Relaxed surfaces of Si2N2O (Imm2)

Miller indices refer to the conventional cell with roughly a = 8.8 Å, b = 2.9 Å, c = 4.7 Å. A slab's termination, or an adsorbate's site, needn't be the most stable one. Unless it was free, the lattice is the bulk crystal's, which may come from another functional.

A (110) slab (12 N, 6 O and 12 Si atoms), relaxed in r2SCAN:
30
Lattice="4.6934 0 0 -2.3467 4.6364 0 0 0 29.0004" pbc="T T F"
N -0.761 2.046 7.078
O 2.105 4.053 7.306
Si 2.461 2.521 7.475
Si -0.103 0.884 8.057
N 1.503 1.451 8.417
N 3.875 0.581 9.642
Si 2.37 1.345 9.913
O 2.74 2.894 10.285
Si 2.374 4.374 10.855
N 1.521 0.552 11.173
N 1.528 4.219 12.355
Si 2.402 0.441 12.647
O 2.826 1.94 13.111
Si 2.403 3.428 13.609
N -0.816 4.289 13.907
N 1.531 3.305 15.093
Si 0.056 4.166 15.391
O 2.826 1.017 15.889
Si 2.402 2.516 16.353
N -0.819 3.374 16.646
N 1.521 2.405 17.827
Si 0.028 3.22 18.145
O 2.74 0.063 18.716
Si 2.37 1.612 19.088
N -0.818 2.376 19.359
N 1.503 1.506 20.584
Si -0.103 2.073 20.943
Si 2.461 0.436 21.526
O -0.242 3.54 21.694
N 3.933 0.911 21.922

A (100) slab (16 N, 8 O and 16 Si atoms), relaxed in r2SCAN:
40
Lattice="4.6934 0 0 0 5.7849 0 0 0 31.3402" pbc="T T F"
O 0.502 0 6.792
Si 0.066 0 8.246
N 3.824 1.434 8.823
Si 4.608 2.892 8.789
N 3.824 4.351 8.823
N 1.5 2.892 9.294
N 1.433 0 9.406
Si 2.332 1.404 9.692
Si 2.332 4.381 9.692
O 2.74 1.475 11.266
O 2.74 4.309 11.266
Si 2.332 1.449 12.836
Si 2.332 4.336 12.836
N 1.466 0 13.195
N 1.463 2.892 13.206
N 3.812 1.446 13.735
N 3.812 4.339 13.735
Si 4.68 0 14.095
Si 4.677 2.892 14.103
O 0.391 0 15.667
O 0.391 2.892 15.674
Si 4.677 0 17.237
Si 4.68 2.892 17.245
N 3.812 1.446 17.605
N 3.812 4.339 17.605
N 1.463 0 18.134
N 1.466 2.892 18.145
Si 2.332 1.444 18.504
Si 2.332 4.341 18.504
O 2.74 1.417 20.075
O 2.74 4.368 20.075
Si 2.332 1.489 21.648
Si 2.332 4.296 21.648
N 1.433 2.892 21.934
N 1.5 0 22.046
N 3.824 1.458 22.517
N 3.824 4.327 22.517
Si 4.608 0 22.552
Si 0.066 2.892 23.094
O 0.502 2.892 24.549

A (010) slab (16 N, 8 O and 16 Si atoms), relaxed in r2SCAN:
40
Lattice="4.6934 0 0 0 8.8101 0 0 0 23.8436" pbc="T T F"
O 4.399 0 6.415
N 1.545 2.1 6.87
N 1.545 6.71 6.87
Si 0.106 1.434 7.071
Si 0.106 7.376 7.071
O 2.59 4.405 8.063
Si 2.298 2.802 8.199
Si 2.298 6.008 8.199
N 3.824 1.955 8.35
N 3.824 6.855 8.35
O 0.44 0 9.634
Si 0.045 1.595 9.779
N 1.512 2.504 9.751
N 1.512 6.306 9.751
Si 0.045 7.215 9.779
N 3.862 1.9 11.218
Si 2.399 2.843 11.178
O 2.864 4.405 11.186
Si 2.399 5.967 11.178
N 3.862 6.91 11.218
N 1.515 2.505 12.625
N 1.515 6.305 12.625
O 0.518 0 12.658
Si 0.052 1.562 12.665
Si 0.052 7.248 12.665
N 3.859 1.901 14.092
Si 2.392 2.81 14.065
Si 2.392 6 14.065
N 3.859 6.909 14.092
O 2.787 4.405 14.21
N 1.477 2.45 15.493
N 1.477 6.36 15.493
Si 4.644 1.603 15.644
Si 4.644 7.207 15.644
O 0.243 0 15.78
Si 2.453 2.971 16.772
Si 2.453 5.839 16.772
N 3.892 2.305 16.974
N 3.892 6.505 16.974
O 2.053 4.405 17.429

A (501) slab (28 N, 14 O and 28 Si atoms), relaxed in r2SCAN with the first 26 atoms held:
70
Lattice="5.7849 0 0 1.4462 12.5332 0 0 0 25.3035" pbc="T T F"
N 2.892 0.511 11.198
N 5.785 0.511 11.198
N 1.446 2.894 11.526
N 4.339 2.894 11.526
Si 2.892 3.834 11.488
Si 5.785 3.834 11.488
Si 1.446 1.193 11.845
Si 4.339 1.193 11.845
O 2.892 9.159 11.809
O 5.785 9.159 11.809
N 2.892 4.905 12.848
N 5.785 4.905 12.848
Si 2.892 8.228 13.138
Si 5.785 8.228 13.138
N 1.446 7.288 13.176
N 4.339 7.288 13.176
O 1.446 1.019 13.458
O 4.339 1.019 13.458
Si 1.446 5.587 13.495
Si 4.339 5.587 13.495
N 2.892 9.299 14.498
N 5.785 9.299 14.498
Si 1.446 0.089 14.787
Si 4.339 0.089 14.787
N 1.446 11.682 14.825
N 4.339 11.682 14.825
O 1.446 8.327 6.802
N 1.445 3.923 7.94
Si 1.447 7.452 8.054
N 4.337 3.552 8.216
N 2.917 6.385 8.255
N 5.759 6.387 8.258
Si 4.338 1.869 8.448
Si 2.808 4.595 8.536
Si 5.868 4.595 8.536
O 3.083 0.851 8.633
O 5.595 0.854 8.632
Si 4.337 7.177 8.597
N 4.337 8.629 9.506
N 1.45 8.583 9.555
N 2.893 11.142 9.692
N 5.785 11.088 9.753
Si 1.425 12.093 9.756
Si 4.36 12.091 9.761
O 2.921 4.729 10.169
O 5.755 4.728 10.169
Si 2.857 9.347 10.156
Si 5.822 9.333 10.164
O 1.45 5.437 15.08
O 4.334 5.403 15.105
Si 4.336 9.98 15.137
Si 1.447 9.923 15.175
N 1.458 1.302 16.04
N 4.343 1.342 16.025
Si 2.889 2.103 16.335
N 5.857 3.712 16.61
Si 4.418 4.648 16.569
Si 1.423 4.782 16.558
N 2.881 3.743 16.669
O 1.458 9.326 16.682
O 4.303 9.809 16.772
Si 5.811 1.961 16.952
N 1.618 6.287 17.51
N 4.512 5.747 17.815
Si 1.334 8.137 17.828
Si 3.159 6.507 18.131
Si 4.432 8.876 18.077
O 5.785 1.536 18.418
N 2.974 8.155 18.534
N 5.804 8.445 18.764

A (100) slab (32 N, 16 O and 32 Si atoms), relaxed in r2SCAN:
80
Lattice="4.6934 0 0 0 11.5698 0 0 0 31.3402" pbc="T T F"
O 4.582 1.446 7.357
O 4.582 7.231 7.357
Si 4.504 0.205 8.545
Si 4.504 2.687 8.545
Si 4.504 5.99 8.545
Si 4.504 8.472 8.545
N 3.768 4.339 8.666
N 3.768 10.124 8.666
N 1.435 0.008 9.052
N 1.435 2.885 9.053
N 1.435 5.793 9.053
N 1.435 8.67 9.052
Si 2.201 4.339 9.532
Si 2.201 10.124 9.532
N 3.787 1.446 9.575
N 3.787 7.231 9.575
Si 2.115 1.446 9.755
Si 2.115 7.231 9.755
O 2.282 4.339 11.183
O 2.281 10.124 11.183
O 1.855 1.446 11.314
O 1.855 7.231 11.314
Si 1.809 4.339 12.775
Si 1.809 10.124 12.775
Si 1.745 1.446 12.898
Si 1.745 7.231 12.898
N 0.935 2.923 13.242
N 0.935 5.755 13.242
N 0.936 8.708 13.242
N 0.936 11.539 13.242
N 3.283 1.446 13.683
N 3.273 4.339 13.689
N 3.283 7.231 13.683
N 3.273 10.124 13.689
Si 4.126 2.904 14.086
Si 4.126 5.773 14.086
Si 4.126 8.689 14.086
Si 4.126 11.558 14.086
O 4.469 0.006 15.67
O 4.47 2.887 15.67
O 4.47 5.79 15.67
O 4.469 8.672 15.67
Si 4.126 2.904 17.254
Si 4.126 5.773 17.254
Si 4.126 8.689 17.254
Si 4.126 11.558 17.254
N 3.283 1.446 17.657
N 3.273 4.339 17.651
N 3.283 7.231 17.657
N 3.273 10.124 17.652
N 0.935 2.923 18.098
N 0.935 5.755 18.098
N 0.936 8.708 18.098
N 0.936 11.539 18.098
Si 1.745 1.446 18.442
Si 1.745 7.231 18.442
Si 1.809 4.339 18.566
Si 1.809 10.124 18.566
O 1.855 1.446 20.026
O 1.855 7.231 20.026
O 2.282 4.339 20.158
O 2.281 10.124 20.158
Si 2.115 1.446 21.586
Si 2.115 7.231 21.586
N 3.787 1.446 21.765
Si 2.201 4.339 21.808
N 3.787 7.231 21.765
Si 2.201 10.124 21.809
N 1.435 0.008 22.288
N 1.435 2.885 22.287
N 1.435 5.793 22.287
N 1.435 8.67 22.288
N 3.768 4.339 22.674
N 3.768 10.124 22.674
Si 4.504 0.205 22.795
Si 4.504 2.687 22.795
Si 4.504 5.99 22.795
Si 4.504 8.472 22.795
O 4.582 1.446 23.983
O 4.582 7.231 23.983
